Relaxed structures from a DFT study of these cases:
- tetrakis(dimethylamido)zirconium adsorbed on a full inhibitor layer of bis(dimethylamino)dimethylsilane (bound by SiMe2(NMe2)2 + H* → SiC4H12N* + C2H7N; 2.1 per nm²) on amorphous SiO2 with 4.1 OH per nm²
- the reaction O-H* + Zr(NMe2)4 → O-Zr(NMe2)3* + HNMe2 (Zr(NMe2)4 = tetrakis(dimethylamido)zirconium) at a full inhibitor layer of bis(dimethylamino)dimethylsilane (bound by SiMe2(NMe2)2 + H* → SiC4H12N* + C2H7N; 2.1 per nm²) on amorphous SiO2 with 4.1 OH per nm²
- the reaction O-[C4H12NSi]* + Zr(NMe2)4 → O-Zr(NMe2)3* + [C4H12NSi]NMe2 (Zr(NMe2)4 = tetrakis(dimethylamido)zirconium) at a full inhibitor layer of bis(dimethylamino)dimethylsilane (bound by SiMe2(NMe2)2 + H* → SiC4H12N* + C2H7N; 2.1 per nm²) on amorphous SiO2 with 4.1 OH per nm²
- tetrakis(dimethylamido)zirconium adsorbed on a full inhibitor layer of bis(dimethylamino)dimethylsilane (bound by SiMe2(NMe2)2 + H* → SiC4H12N* + C2H7N; 2.1 per nm²), less one molecule per cell, on amorphous SiO2 with 4.1 OH per nm²
- the reaction O-[C4H12NSi]* + Zr(NMe2)4 → O-Zr(NMe2)3* + [C4H12NSi]NMe2 (Zr(NMe2)4 = tetrakis(dimethylamido)zirconium) at a full inhibitor layer of bis(dimethylamino)dimethylsilane (bound by SiMe2(NMe2)2 + H* → SiC4H12N* + C2H7N; 2.1 per nm²), less one molecule per cell, on amorphous SiO2 with 4.1 OH per nm²
- the reaction O-H* + Zr(NMe2)4 → O-Zr(NMe2)3* + HNMe2 (Zr(NMe2)4 = tetrakis(dimethylamido)zirconium) at a full inhibitor layer of bis(dimethylamino)dimethylsilane (bound by SiMe2(NMe2)2 + H* → SiC4H12N* + C2H7N; 2.1 per nm²), less one molecule per cell, on amorphous SiO2 with 4.1 OH per nm²

They can include metastable forms and reference structures, such as a clean host or a free molecule. Learned potentials proposed many of the starting structures, and made any amorphous part.

A slab (C20H69N7O60Si32Zr), relaxed in r2SCAN+rVV10 with the first 34 atoms held:
189
Lattice="12.0481 0 0 -0.1842 12.0409 0 0 0 30" pbc="T T F"
H 6.495 8.504 6
H 1.397 2.37 6.221
H 5.891 4.253 6.189
H 11.44 11.547 6.236
O 0.269 11.591 6.618
O 0.771 2.226 6.933
O 8.161 3.645 7.092
H 10.633 4.226 7.212
Si 6.606 3.958 7.436
Si 6.571 8.685 7.449
Si 0.771 0.764 7.654
O 7.192 10.182 7.744
H 2.94 4.14 7.884
Si 9.444 3.98 8.027
O 5.941 2.668 8.148
O 7.549 7.546 8.092
O 5.076 8.57 8.086
O 2.237 0.405 8.21
O 6.488 5.182 8.481
O 9.145 0.083 8.704
O 11.695 0.874 8.784
O 9.067 5.368 8.81
O 3.884 10.753 8.875
O 9.703 2.679 8.951
Si 7.654 6.183 8.968
Si 7.948 10.878 9.001
Si 3.326 0.06 9.346
Si 10.2 1.178 9.301
Si 4.285 9.267 9.312
O 8.806 9.659 9.647
O 2.968 8.441 9.835
O 6.863 11.426 10.101
O 5.329 9.28 10.562
O 2.308 11.819 10.685
Si 3.008 4.298 9.337
O 2.998 5.893 9.477
O 4.477 1.164 9.664
Si 5.374 2.517 9.683
O 4.379 3.745 9.989
O 1.792 3.611 10.17
O 7.32 6.464 10.519
Si 2.841 7.026 10.589
O 10.307 1.074 10.907
O 6.522 2.635 10.857
Si 9.208 9.48 11.208
O 1.4 6.792 11.307
O 10.694 10.026 11.43
O 11.728 3.216 11.585
O 4.134 7.027 11.587
Si 1.297 3.314 11.687
O 9.021 7.974 11.743
Si 7.089 11.471 11.7
O 9.043 3.131 11.905
Si 4.963 8.405 11.91
Si 10.462 2.291 11.967
Si 7.668 7.096 11.957
Si 2.012 0.308 12.132
O 7.898 0.847 12.098
Si 7.564 2.419 12.102
O 8.191 10.367 12.1
O 2.002 1.942 12.225
O 0.302 11.888 12.312
O 6.415 7.993 12.491
O 1.66 4.58 12.669
Si 11.448 10.627 12.725
O 5.822 11.227 12.663
Si 1.131 6.126 12.771
O 3.931 9.263 12.805
O 7.951 5.959 13.048
O 0.365 9.412 13.172
O 2.732 11.626 13.266
O 11.671 6.131 13.388
O 10.745 1.759 13.457
O 7.124 2.78 13.624
H 9.265 3.828 13.721
O 1.892 7.181 13.76
O 10.363 11.182 13.814
Si 3.356 10.275 13.929
H 7.924 10.217 14.226
Si 1.128 8.537 14.299
Si 5.941 11.247 14.313
H 4.644 7.112 14.428
Si 10.272 0.616 14.506
Si 8.532 5.71 14.541
O 9.329 4.299 14.562
O 6.162 0.721 14.797
O 8.728 0.932 14.827
O 7.161 10.305 14.808
Si 11.244 6.599 14.919
O 9.647 6.843 14.929
O 2.289 9.492 14.867
O 4.564 10.664 14.908
Si 7.345 1.813 14.98
H 5.896 8.263 14.958
C 5.162 7.531 15.293
O -0.049 8.013 15.276
H 4.444 4.566 15.424
O 7.379 5.739 15.64
H 1.804 3.523 15.682
H 1.69 0.746 15.82
O 11.139 0.668 15.861
H 4.419 8.065 15.892
O 11.705 5.556 16.045
H 2.686 6.565 16.031
H 10.252 9.571 16.039
Si 5.954 6.218 16.32
O 7.212 2.473 16.405
C 4.869 4.726 16.421
H 2.767 11.665 16.359
C 2.007 0.1 16.638
C 1.479 3.545 16.727
H 5.422 3.825 16.678
H 10.372 3.827 16.695
H 0.675 2.811 16.826
C 10.053 10.18 16.92
H 9.027 10.555 16.853
N 0.82 11.123 16.911
C 2.139 6.589 16.972
H 9.628 2.285 17.098
H 4.039 4.831 17.113
Si 0.871 5.244 17.131
H 1.661 7.564 17.065
H 8.282 7.562 17.093
H 6.485 10.859 17.087
Si 11.222 11.613 17.08
H 5.625 0.241 17.178
H 8.189 4.285 17.184
H 2.325 3.219 17.334
H 2.217 0.733 17.514
C 9.896 3.264 17.494
H 7.137 8.851 17.494
H 2.215 9.68 17.511
H 2.86 6.513 17.788
C 7.506 7.862 17.798
H 10.1 9.529 17.798
C 5.993 11.553 17.781
N 6.438 6.87 17.856
C 1.309 10.167 17.888
N 8.691 3.948 18.006
H 0.562 9.392 18.074
H 10.605 3.14 18.308
H 9.597 5.843 18.277
H 5.25 10.97 18.35
H 11.604 7.275 18.498
H 4.965 8.264 18.527
Zr 7.131 2.216 18.551
N 7.118 0.167 18.668
C 11.14 0.387 18.731
N 0.248 5.307 18.737
C 9.015 5.109 18.841
C 5.416 7.295 18.797
H 7.97 7.974 18.786
H 10.106 0.697 18.89
H 11.788 1.255 18.875
H 4.619 6.556 18.865
H 1.563 10.635 18.854
H 8.176 10.532 19.034
H 4.235 0.773 19.145
N 5.205 2.631 19.134
H 3.148 2.171 19.173
H 8.089 5.572 19.177
H 0.842 3.384 19.332
H 4.127 4.441 19.29
H 5.881 4.618 19.32
C -0.061 6.616 19.282
C 4.113 1.784 19.536
H 11.199 11.707 19.518
C 5.057 3.97 19.648
C 7.563 11.272 19.567
H 9.601 4.792 19.699
H 0.815 7.104 19.738
C 0.657 4.369 19.762
H 5.85 7.405 19.798
H 10.071 2.779 20.136
H 11.212 6.539 20.053
H 6.81 10.707 20.14
H 1.574 4.682 20.287
H 8.205 11.799 20.272
N 8.035 2.345 20.449
H 11.919 4.263 20.52
H 4.028 1.716 20.635
H 5.033 3.993 20.75
C 9.373 2.558 20.94
H 6.179 1.736 21.256
H 9.758 1.664 21.459
C 7.198 1.954 21.573
H 9.42 3.385 21.67
H 7.59 1.054 22.074
H 7.157 2.747 22.336

A slab (C18H62N6O60Si32Zr), relaxed in r2SCAN+rVV10 with the first 34 atoms held:
179
Lattice="12.0481 0 0 -0.1842 12.0409 0 0 0 30" pbc="T T F"
H 6.495 8.504 6
H 1.397 2.37 6.221
H 5.891 4.253 6.189
H 11.44 11.547 6.235
O 0.269 11.591 6.618
O 0.771 2.226 6.933
O 8.161 3.645 7.092
H 10.633 4.226 7.212
Si 6.606 3.958 7.436
Si 6.571 8.685 7.449
Si 0.771 0.764 7.654
O 7.192 10.182 7.744
H 2.94 4.14 7.884
Si 9.444 3.98 8.027
O 5.941 2.668 8.148
O 7.549 7.546 8.092
O 5.076 8.57 8.086
O 2.237 0.405 8.21
O 6.488 5.182 8.481
O 9.145 0.083 8.704
O 11.695 0.874 8.784
O 9.067 5.368 8.81
O 3.884 10.753 8.875
O 9.703 2.679 8.951
Si 7.654 6.183 8.968
Si 7.948 10.878 9.001
Si 3.326 0.06 9.346
Si 10.2 1.178 9.301
Si 4.285 9.267 9.312
O 8.806 9.659 9.647
O 2.968 8.441 9.835
O 6.863 11.426 10.101
O 5.329 9.28 10.562
O 2.308 11.819 10.685
Si 3.01 4.302 9.335
O 2.993 5.896 9.482
O 4.474 1.166 9.664
Si 5.368 2.52 9.672
O 4.382 3.751 9.987
O 1.801 3.606 10.166
O 7.318 6.467 10.519
Si 2.837 7.029 10.594
O 6.539 2.643 10.813
O 10.322 1.078 10.905
Si 9.196 9.482 11.215
O 1.398 6.801 11.319
O 10.675 10.036 11.457
O 11.738 3.236 11.565
O 4.128 7.032 11.592
Si 1.307 3.319 11.685
O 9.011 7.977 11.747
Si 7.092 11.489 11.699
Si 10.476 2.31 11.945
O 9.059 3.151 11.873
Si 4.97 8.4 11.915
Si 7.584 2.436 12.044
Si 7.67 7.082 11.966
Si 2.009 0.308 12.131
O 7.925 0.864 12.062
O 8.171 10.366 12.106
O 2.001 1.942 12.226
O 0.3 11.888 12.314
O 6.41 7.969 12.514
O 1.673 4.584 12.667
Si 11.437 10.64 12.747
O 5.827 11.293 12.678
Si 1.134 6.126 12.782
O 3.962 9.262 12.835
O 7.979 5.935 13.037
O 0.345 9.421 13.205
O 2.728 11.62 13.262
O 10.761 1.796 13.44
O 11.675 6.119 13.4
O 7.086 2.796 13.544
H 9.35 3.861 13.728
O 1.89 7.187 13.771
O 10.366 11.222 13.838
Si 3.357 10.279 13.94
H 7.917 10.256 14.242
Si 1.119 8.537 14.318
Si 5.936 11.297 14.328
Si 10.276 0.671 14.5
O 9.274 4.258 14.604
Si 8.516 5.693 14.554
O 8.721 0.985 14.777
H 4.673 7.435 14.767
O 7.164 10.375 14.833
O 6.162 0.765 14.853
Si 7.352 1.871 14.896
Si 11.237 6.582 14.931
O 9.641 6.823 14.928
O 2.285 9.498 14.877
O 4.558 10.708 14.914
O -0.054 7.998 15.294
H 5.996 8.432 15.397
H 4.235 4.827 15.462
O 7.331 5.774 15.603
C 5.234 7.701 15.667
H 1.672 0.886 15.834
O 11.115 0.77 15.863
O 11.693 5.529 16.048
H 1.847 3.49 16.102
H 2.627 6.608 16.155
H 10.293 9.671 16.22
O 7.227 2.612 16.294
H 4.532 8.188 16.349
H 2.743 11.762 16.287
H 5.325 3.834 16.42
C 4.797 4.786 16.4
Si 5.995 6.202 16.444
C 2.018 0.224 16.628
H 9.041 10.681 16.963
N 0.817 11.278 16.953
H 0.56 2.894 17.141
C 1.389 3.604 17.088
C 2.073 6.636 17.092
C 10.074 10.33 17.061
Si 11.226 11.787 17.132
H 4.076 4.797 17.214
H 1.63 7.627 17.199
H 5.358 11.848 17.191
Si 0.758 5.332 17.256
H 6.455 10.468 17.306
H 2.301 0.845 17.492
H 9.323 3.756 17.54
H 8.601 6.761 17.529
H 2.203 9.81 17.51
H 2.143 3.327 17.827
H 2.788 6.519 17.91
C 1.316 10.312 17.914
C 5.959 11.253 17.892
N 6.573 6.545 18.046
H 7.818 8.28 18.006
H 10.126 9.734 17.976
H 0.562 9.549 18.119
Zr 6.95 2.049 18.237
C 7.864 7.195 18.202
H 11.166 7.374 18.154
N 7.088 0.048 18.607
C 9.426 3.792 18.628
H 5.252 10.762 18.579
C 11.15 0.687 18.717
H 10.143 1.106 18.794
H 11.867 1.504 18.821
N -0.021 5.561 18.773
H 10.428 3.429 18.882
H 9.372 4.843 18.939
H 4.635 6.616 18.861
H 5.482 8.173 18.888
H 1.606 10.775 18.873
C 5.612 7.083 18.992
C 11.472 6.865 19.072
N 5.187 2.475 19.233
H 8.221 7.064 19.231
H 8.196 10.533 19.225
N 8.397 3.003 19.279
H 5.757 4.499 19.284
H 4.326 0.567 19.416
H 4.01 4.232 19.398
H 3.17 1.903 19.513
H 11.295 0.013 19.568
H 0.139 7.515 19.602
C 7.607 11.362 19.639
C 4.994 3.831 19.696
H 0.753 3.853 19.712
H 10.582 6.768 19.706
C 4.191 1.586 19.782
C 0.356 4.837 19.966
H 5.936 6.886 20.022
H 8.289 12.024 20.177
H 6.904 10.928 20.366
H 11.532 4.686 20.615
H 1.118 5.368 20.559
C 8.453 3.096 20.719
H 5.042 3.894 20.796
H 4.232 1.56 20.883
H 9.396 2.684 21.109
H 8.386 4.141 21.056
H 7.629 2.54 21.177

A slab (C20H69N7O60Si32Zr), relaxed in r2SCAN+rVV10 with the first 34 atoms held:
189
Lattice="12.0481 0 0 -0.1842 12.0409 0 0 0 30" pbc="T T F"
H 6.495 8.504 6
H 1.397 2.37 6.221
H 5.891 4.253 6.189
H 11.44 11.547 6.236
O 0.269 11.591 6.618
O 0.771 2.226 6.933
O 8.161 3.645 7.092
H 10.633 4.226 7.212
Si 6.606 3.958 7.436
Si 6.571 8.685 7.449
Si 0.771 0.764 7.654
O 7.192 10.182 7.744
H 2.94 4.14 7.884
Si 9.444 3.98 8.027
O 5.941 2.668 8.148
O 7.549 7.546 8.092
O 5.076 8.57 8.086
O 2.237 0.405 8.21
O 6.488 5.182 8.481
O 9.145 0.083 8.704
O 11.695 0.874 8.784
O 9.067 5.368 8.81
O 3.884 10.753 8.875
O 9.703 2.679 8.951
Si 7.654 6.183 8.968
Si 7.948 10.878 9.001
Si 3.326 0.06 9.346
Si 10.2 1.178 9.301
Si 4.285 9.267 9.312
O 8.806 9.659 9.647
O 2.968 8.441 9.835
O 6.863 11.426 10.101
O 5.329 9.28 10.562
O 2.308 11.819 10.685
Si 3.001 4.303 9.335
O 3.006 5.897 9.493
O 4.482 1.16 9.667
Si 5.368 2.519 9.666
O 4.364 3.733 9.994
O 1.767 3.627 10.148
O 7.328 6.471 10.522
Si 2.836 7.033 10.6
O 6.581 2.677 10.756
O 10.353 1.078 10.907
Si 9.193 9.503 11.22
O 1.4 6.801 11.33
O 10.673 10.069 11.432
O 4.12 7.052 11.608
O 11.785 3.184 11.684
Si 1.349 3.324 11.688
Si 7.093 11.508 11.703
O 9.02 7.991 11.753
O 9.122 3.138 11.906
Si 4.974 8.413 11.924
O 7.963 0.881 11.98
Si 10.516 2.244 12.025
Si 7.627 2.448 11.98
Si 7.679 7.098 11.964
Si 2.021 0.331 12.116
O 8.154 10.369 12.111
O 2.1 1.96 12.176
O 0.294 11.971 12.3
O 6.412 7.971 12.516
O 1.759 4.593 12.644
Si 11.464 10.68 12.702
O 5.847 11.394 12.726
Si 1.194 6.117 12.802
O 4.014 9.289 12.878
O 7.971 5.955 13.049
O 0.48 9.498 13.041
O 2.736 11.639 13.243
O 7.055 2.809 13.448
O 10.742 1.708 13.527
O 11.757 6.046 13.471
H 9.398 3.868 13.685
O 1.934 7.221 13.761
O 10.4 11.173 13.833
Si 3.376 10.326 13.949
H 4.812 5.57 13.97
Si 1.158 8.602 14.206
H 1.272 2.436 14.321
H 7.941 10.414 14.439
Si 5.92 11.392 14.384
Si 8.564 5.701 14.537
Si 10.218 0.57 14.601
O 9.329 4.264 14.564
O 8.627 0.943 14.662
H 3.249 1.472 14.763
Si 7.339 1.917 14.811
H 5.002 4.053 14.836
O 6.115 0.865 14.928
Si 11.29 6.67 14.929
O 9.685 6.823 14.893
O 2.281 9.551 14.867
O 7.101 10.43 14.907
O 4.537 10.788 14.948
C 4.735 5.103 14.957
H 5.79 8.164 14.983
O -0.093 8.148 15.107
C 1.157 2.821 15.335
H 1.569 3.841 15.348
H 3.687 5.159 15.262
H 0.095 2.88 15.535
O 7.423 5.683 15.663
C 3.222 1.711 15.828
H 10.174 9.771 15.833
H 3.864 2.585 15.98
H 7.575 3.765 16.041
C 5.586 7.836 16.003
O 10.77 0.503 16.081
O 7.28 2.848 16.117
Si 5.841 6.011 16.139
O 11.834 5.833 16.194
H 4.549 8.092 16.238
H 8.648 8.927 16.17
N 1.851 1.953 16.259
H 3.676 0.87 16.353
H 6.233 8.433 16.646
C 9.57 9.322 16.618
H 10.651 2.613 16.838
H 0.291 11.052 16.877
H 10.119 8.453 17.014
H 1.876 8.158 17.172
H 2.018 11.008 17.155
H 4.713 3.654 17.311
H 11.848 3.751 17.447
H 9.662 5.384 17.351
H 6.938 11.619 17.55
H 0.266 8.742 17.597
C 1.074 11.386 17.562
Si 1.388 1.195 17.721
H 6.395 1.188 17.683
C 11.176 2.95 17.729
H 1.791 4.151 17.745
H 2.731 5.639 17.673
Si 0.36 6.25 17.701
N 9.283 10.268 17.661
N 5.599 5.506 17.754
C 1.014 7.986 17.822
Zr 10.125 0.115 18.134
C 1.833 5.181 18.102
C 7.019 0.449 18.199
C 5.101 4.209 18.163
H 7.525 9.271 18.251
N 11.877 1.828 18.396
H 10.452 3.365 18.424
C 9.704 5.795 18.358
H 9.092 6.707 18.376
N 8.325 1.002 18.52
H 3.71 1.189 18.542
H 0.946 10.904 18.533
H 7.837 3.055 18.626
H 5.88 3.597 18.629
H 6.442 7.255 18.571
C 8.468 9.638 18.685
N 11.072 6.032 18.761
H 1.359 8.15 18.85
H 4.291 4.327 18.89
C 6.039 6.294 18.889
C 2.751 1.467 18.986
H 9.225 5.072 19.033
H 6.484 0.142 19.112
H 8.981 8.774 19.135
H 1.986 5.152 19.186
C 8.185 2.233 19.265
H 2.837 2.505 19.31
H 11.404 9.76 19.448
H 6.821 5.775 19.46
H 8.219 10.333 19.487
H 5.204 6.486 19.576
H 9.13 2.545 19.716
C 0.008 2.198 19.821
H 2.619 0.841 19.871
H 0.613 3.105 19.924
H 7.466 2.117 20.091
N 10.455 11.523 20.081
C 11.202 6.351 20.166
H 11.083 2.393 20.274
H 0.467 1.384 20.375
H 0.197 6.539 20.43
H 10.626 7.245 20.442
C 11.221 10.333 20.36
H 10.847 5.521 20.793
H 0.153 10.547 20.826
H 9.5 0.907 21.134
H 10.684 9.671 21.059
C 10.145 0.045 21.314
H 9.365 11.348 21.877
H 10.954 0.372 21.991

A slab (C14H51N5O60Si31Zr), relaxed in r2SCAN+rVV10 with the first 34 atoms held:
162
Lattice="12.0481 0 0 -0.1842 12.0409 0 0 0 30" pbc="T T F"
H 6.495 8.504 6
H 1.397 2.37 6.221
H 5.891 4.253 6.189
H 11.44 11.547 6.235
O 0.269 11.591 6.618
O 0.771 2.226 6.933
O 8.161 3.645 7.092
H 10.633 4.226 7.212
Si 6.606 3.958 7.436
Si 6.571 8.685 7.449
Si 0.771 0.764 7.654
O 7.192 10.182 7.744
H 2.94 4.14 7.884
Si 9.444 3.98 8.027
O 5.941 2.668 8.148
O 7.549 7.546 8.092
O 5.076 8.57 8.086
O 2.237 0.405 8.21
O 6.488 5.182 8.481
O 9.145 0.083 8.704
O 11.695 0.874 8.784
O 9.067 5.368 8.81
O 3.884 10.753 8.875
O 9.703 2.679 8.951
Si 7.654 6.183 8.968
Si 7.948 10.878 9.001
Si 3.326 0.06 9.346
Si 10.2 1.178 9.301
Si 4.285 9.267 9.312
O 8.806 9.659 9.647
O 2.968 8.441 9.835
O 6.863 11.426 10.101
O 5.329 9.28 10.562
O 2.308 11.819 10.685
Si 3.021 4.301 9.335
O 3.016 5.896 9.48
O 4.475 1.164 9.664
Si 5.371 2.514 9.669
O 4.392 3.748 9.991
O 1.813 3.607 10.166
O 7.307 6.466 10.517
Si 2.847 7.028 10.589
O 6.554 2.632 10.795
O 10.34 1.069 10.898
Si 9.192 9.476 11.216
O 1.41 6.801 11.307
O 11.744 3.24 11.547
O 10.677 10.013 11.458
O 4.129 7.045 11.596
Si 1.31 3.318 11.681
O 9.008 7.966 11.74
Si 7.097 11.488 11.708
O 9.079 3.152 11.846
Si 10.493 2.302 11.933
Si 4.969 8.412 11.924
O 7.975 0.853 12.02
Si 7.614 2.417 12.007
Si 7.66 7.088 11.96
Si 2.005 0.301 12.132
O 8.156 10.346 12.106
O 1.992 1.935 12.223
O 0.304 11.858 12.31
O 6.405 7.972 12.52
O 1.669 4.583 12.662
Si 11.441 10.611 12.749
O 5.856 11.362 12.736
Si 1.143 6.129 12.768
O 3.993 9.272 12.877
O 7.945 5.943 13.04
O 0.346 9.392 13.216
O 11.669 6.163 13.339
O 2.724 11.618 13.27
O 10.773 1.779 13.416
O 7.11 2.754 13.507
H 9.368 3.874 13.616
H 5.001 5.587 13.606
O 1.91 7.171 13.773
O 10.376 11.195 13.836
Si 3.363 10.294 13.969
Si 1.133 8.513 14.326
H 5.002 4.007 14.38
H 7.949 10.319 14.389
Si 5.948 11.328 14.396
Si 10.333 0.654 14.504
O 9.336 4.256 14.502
C 4.773 5.062 14.537
Si 8.543 5.673 14.524
H 3.697 5.158 14.701
O 8.761 0.948 14.771
Si 7.423 1.867 14.873
Si 11.247 6.565 14.889
O 9.646 6.812 14.916
O 2.278 9.502 14.893
O 7.125 10.338 14.887
O 4.545 10.755 14.948
O 6.226 0.784 14.972
H 5.851 8.148 15.228
O -0.024 7.951 15.311
O 7.385 5.602 15.63
O 11.195 0.754 15.829
O 11.715 5.42 15.899
Si 5.739 5.795 15.941
H 7.554 3.712 16.138
C 5.482 7.62 16.109
O 7.368 2.765 16.198
H 4.421 7.854 16.23
H 1.734 11.781 16.275
H 4.192 3.459 16.537
H 2.609 5.965 16.637
H 9.644 9.092 16.607
H 1.726 3.12 16.709
H 0.001 2.8 16.82
H 9.135 10.752 16.949
H 3.089 0.837 17.024
H 6.015 8.04 16.966
C 2.272 11.997 17.209
C 0.831 3.325 17.302
Si 0.408 5.135 17.344
N 5.395 4.955 17.387
H 9.617 5.518 17.352
C 9.624 9.871 17.383
H 2.937 11.142 17.394
C 4.644 3.722 17.493
C 1.952 6.164 17.488
H 1.722 7.231 17.5
Zr 11.62 0.118 17.708
H 5.286 2.886 17.798
H 11.62 8.188 17.874
N 10.956 10.191 17.864
H 10.087 2.733 18.014
H 3.836 3.821 18.232
H 8.973 9.518 18.198
N 1.524 0.173 18.299
H 0.988 2.915 18.302
C 9.902 5.715 18.384
H 2.533 5.933 18.385
H 6.627 6.236 18.512
C 11.59 9.075 18.519
C 6.043 5.321 18.629
N 11.328 5.56 18.565
H 9.576 6.736 18.633
H 0.565 9.332 18.802
H 8.692 2.191 18.947
C 9.79 2.268 18.958
H 6.727 4.53 18.97
H 9.338 5.024 19.024
N 10.415 0.973 19.127
H 2.785 1.452 19.408
H 5.308 5.49 19.428
H 11.045 8.787 19.433
C 2.185 0.534 19.527
H 10.069 2.958 19.768
C 11.74 5.668 19.948
H 2.689 11.786 19.864
H 0.773 5.552 20.044
H 8.87 0.17 20.332
C 9.961 0.312 20.333
H 1.454 0.708 20.319
H 11.472 6.646 20.369
H 10.245 11.371 20.434
H 11.265 4.899 20.574
H 10.211 0.899 21.229

A molecule (C6H18N2Si), relaxed in r2SCAN+rVV10:
27
C6H18N2Si
Si 0.429 0.01 0.376
C 1.364 1.542 0.907
H 1.363 1.688 1.99
H 2.408 1.447 0.595
H 0.965 2.447 0.444
C 1.134 -1.468 1.281
H 2.214 -1.576 1.154
H 0.663 -2.401 0.963
H 0.945 -1.353 2.351
C -0.057 0.602 -2.267
N 0.536 -0.315 -1.315
C 1.559 -1.144 -1.912
H 0.68 1.302 -2.69
H -0.503 0.052 -3.106
H -0.846 1.182 -1.788
H 1.951 -1.858 -1.189
H 2.404 -0.556 -2.303
H 1.148 -1.715 -2.755
C -2.22 -0.72 0.316
N -1.243 0.277 0.701
C -1.748 1.189 1.703
H -2.538 -1.341 1.168
H -3.121 -0.245 -0.094
H -1.807 -1.374 -0.452
H -2.031 0.673 2.634
H -2.644 1.708 1.338
H -1.005 1.945 1.95

A slab (C16H58N6O60Si31Zr), relaxed in r2SCAN+rVV10 with the first 34 atoms held:
172
Lattice="12.0481 0 0 -0.1842 12.0409 0 0 0 30" pbc="T T F"
H 6.495 8.504 6
H 1.397 2.37 6.221
H 5.891 4.253 6.189
H 11.44 11.547 6.236
O 0.269 11.591 6.618
O 0.771 2.226 6.933
O 8.161 3.645 7.092
H 10.633 4.226 7.212
Si 6.606 3.958 7.436
Si 6.571 8.685 7.449
Si 0.771 0.764 7.654
O 7.192 10.182 7.744
H 2.94 4.14 7.884
Si 9.444 3.98 8.027
O 5.941 2.668 8.148
O 7.549 7.546 8.092
O 5.076 8.57 8.086
O 2.237 0.405 8.21
O 6.488 5.182 8.481
O 9.145 0.083 8.704
O 11.695 0.874 8.784
O 9.067 5.368 8.81
O 3.884 10.753 8.875
O 9.703 2.679 8.951
Si 7.654 6.183 8.968
Si 7.948 10.878 9.001
Si 3.326 0.06 9.346
Si 10.2 1.178 9.301
Si 4.285 9.267 9.312
O 8.806 9.659 9.647
O 2.968 8.441 9.835
O 6.863 11.426 10.101
O 5.329 9.28 10.562
O 2.308 11.819 10.685
Si 3.022 4.295 9.329
O 3.017 5.891 9.464
O 4.472 1.164 9.661
Si 5.365 2.513 9.662
O 4.392 3.748 9.992
O 1.816 3.582 10.144
O 7.319 6.453 10.526
Si 2.847 7.021 10.573
O 6.561 2.626 10.764
O 10.343 1.082 10.9
Si 9.183 9.487 11.226
O 1.398 6.785 11.269
O 11.743 3.263 11.528
O 10.653 10.036 11.533
O 4.129 7.034 11.582
Si 1.313 3.305 11.662
O 9.008 7.971 11.735
Si 7.084 11.495 11.707
O 9.064 3.166 11.835
Si 10.488 2.331 11.919
Si 4.968 8.4 11.917
O 7.966 0.861 12.03
Si 7.6 2.424 11.988
Si 7.666 7.091 11.966
Si 2.002 0.277 12.142
O 8.137 10.349 12.107
O 1.963 1.914 12.217
O 0.317 11.807 12.366
O 6.402 7.964 12.517
O 1.709 4.573 12.625
Si 1.165 6.113 12.734
O 5.834 11.37 12.722
Si 11.396 10.621 12.847
O 3.993 9.257 12.868
O 7.962 5.979 13.079
O 11.707 6.101 13.346
O 2.74 11.602 13.267
O 10.772 1.832 13.409
O 0.196 9.36 13.4
O 7.047 2.797 13.459
H 9.286 3.875 13.579
O 1.93 7.181 13.706
H 4.979 5.718 13.878
O 10.345 11.286 13.908
Si 3.37 10.273 13.965
Si 1.13 8.457 14.372
H 8.003 10.468 14.449
Si 5.934 11.351 14.382
Si 10.292 0.759 14.532
O 9.274 4.217 14.484
Si 8.563 5.678 14.554
O 8.724 1.082 14.778
Si 7.34 1.936 14.843
H 4.801 4.202 14.757
O 6.178 0.818 14.929
C 4.725 5.288 14.851
Si 11.313 6.422 14.921
O 2.288 9.465 14.875
O 7.144 10.408 14.878
O 4.556 10.732 14.942
H 1.055 2.623 15.004
O 9.727 6.747 14.959
H 3.685 5.553 15.052
H 2.399 3.73 15.303
H 6.062 8.293 15.346
O 0.109 7.744 15.415
O 7.436 5.644 15.691
C 1.626 3.131 15.785
O 11.164 0.874 15.863
O 11.681 5.18 15.851
H 7.444 3.776 16.112
H 9.848 10.044 16.064
O 7.182 2.846 16.151
Si 5.85 5.979 16.152
C 5.72 7.817 16.267
H 11.207 1.731 16.388
H 2.123 2.358 16.377
H 4.683 8.118 16.436
H 1.675 10.973 16.646
Si 0.48 4.163 16.816
H 8.744 8.924 16.891
H 4.231 3.76 17.021
H 9.645 4.133 16.979
H 10.496 8.732 17.037
C 9.688 9.479 16.994
H 6.32 8.24 17.077
H 8.779 12.021 17.313
N 11.363 3.049 17.516
H 2.53 8.767 17.488
H 2.207 5.723 17.632
H 0.413 11.782 17.565
N 5.587 5.229 17.663
C 1.333 11.198 17.664
H 9.326 2.585 17.766
C 9.981 3.461 17.765
C 4.84 4.007 17.89
H 5.503 3.155 18.085
C 1.353 5.207 18.083
H 7.673 10.88 18.087
H 2.101 11.838 18.129
N 9.708 10.325 18.169
C 8.675 11.329 18.163
N 1.095 9.998 18.441
H 0.861 1.972 18.48
H 0.681 5.974 18.48
C 2.249 9.13 18.489
H 6.966 6.514 18.6
C 11.875 2.277 18.653
H 9.875 3.966 18.733
H 9.558 7.122 18.723
H 11.281 1.367 18.792
H 4.171 4.127 18.75
C 6.424 5.586 18.793
H 1.734 4.618 18.919
H 3.13 9.647 18.899
H 7.168 4.804 19.01
H 2.048 8.256 19.114
H 8.715 11.917 19.084
Zr 11.302 9.787 19.34
H 10.597 5.867 19.417
H 11.836 2.856 19.585
C 10.103 6.829 19.625
H 5.822 5.731 19.698
N 11.061 7.838 20.002
H 9.361 6.637 20.418
H 1.314 0.048 20.69
N 11.361 11.088 20.931
H 0.384 6.53 20.954
C 11.84 7.438 21.155
C 0.477 -0.001 21.39
H 0.495 8.229 21.442
H 9.497 10.257 21.448
H 0.05 1.01 21.485
C 10.219 10.997 21.818
H 9.685 11.956 21.9
H 11.208 7.227 22.032
H 0.696 11.772 22.379
H 10.506 10.692 22.836
